Relaxed structures from a DFT study of the aqueous cleavage of the Si-O bond of Si(CH3)3-OSiH3 (a cluster model of a low-k organosilicate) by two HF; 3 further explicit waters, its parts already together

They can include metastable forms and fragments. Learned potentials proposed many of the starting structures.

The reactants' complex (3 C, 2 F, 20 H, 4 O and 2 Si atoms, singlet), relaxed in B3LYP-D4 in a continuum of water:
31
pbc="F F F"
C -2.435 2.115 -0.764
Si -1.2 0.754 -0.456
C -1.732 -0.846 -1.242
C -0.843 0.541 1.356
O 0.262 1.202 -1.184
Si 0.755 2.368 -2.25
F 1.525 -2.735 -0.771
F 1.166 -2.254 3.191
O 2.746 -0.255 2.158
O 2.287 -0.52 -0.46
O -0.07 -3.114 1.303
H -3.402 1.852 -0.304
H -2.607 2.269 -1.842
H -2.1 3.07 -0.326
H -2.657 -1.217 -0.77
H -1.926 -0.713 -2.319
H -0.955 -1.618 -1.124
H -0.077 -0.234 1.516
H -1.756 0.233 1.893
H -0.482 1.481 1.803
H 2.195 2.145 -2.51
H 0.552 3.717 -1.669
H -0.007 2.266 -3.518
H 0.493 -3.001 0.494
H 1.872 -1.717 -0.637
H 2.421 0.596 2.492
H 2.183 -0.93 2.594
H 2.452 -0.382 0.518
H 1.572 0.111 -0.713
H 0.629 -2.612 2.396
H -0.86 -2.572 1.144

The products' complex (3 C, 2 F, 20 H, 4 O and 2 Si atoms, singlet), relaxed in B3LYP-D4 in a continuum of water:
31
pbc="F F F"
C 0.217 1.46 -1.062
Si 1.833 1.049 -0.251
C 2.159 -0.776 -0.166
C 3.262 2.01 -0.942
O -1.608 -1.778 -0.33
Si -1.001 -2.478 -1.7
F -2.492 1.841 1.635
F 1.677 1.551 1.331
O -0.629 0.833 2.733
O -0.693 -1.776 2.222
O -3.294 0.267 -0.429
H 0.009 2.541 -1.007
H -0.612 0.917 -0.585
H 0.246 1.17 -2.126
H 1.342 -1.298 0.355
H 2.238 -1.19 -1.184
H 3.102 -0.988 0.363
H 4.189 1.802 -0.384
H 3.427 1.727 -1.995
H 3.067 3.094 -0.907
H -0.297 -1.488 -2.552
H -0.051 -3.52 -1.25
H -2.086 -3.103 -2.501
H -1.667 1.401 2.111
H -3.053 0.859 0.319
H 0.203 1.143 2.324
H -0.653 -0.156 2.569
H -1.343 -2.249 2.764
H -1.031 -1.839 1.294
H -4.207 -0.006 -0.254
H -2.256 -1.017 -0.395
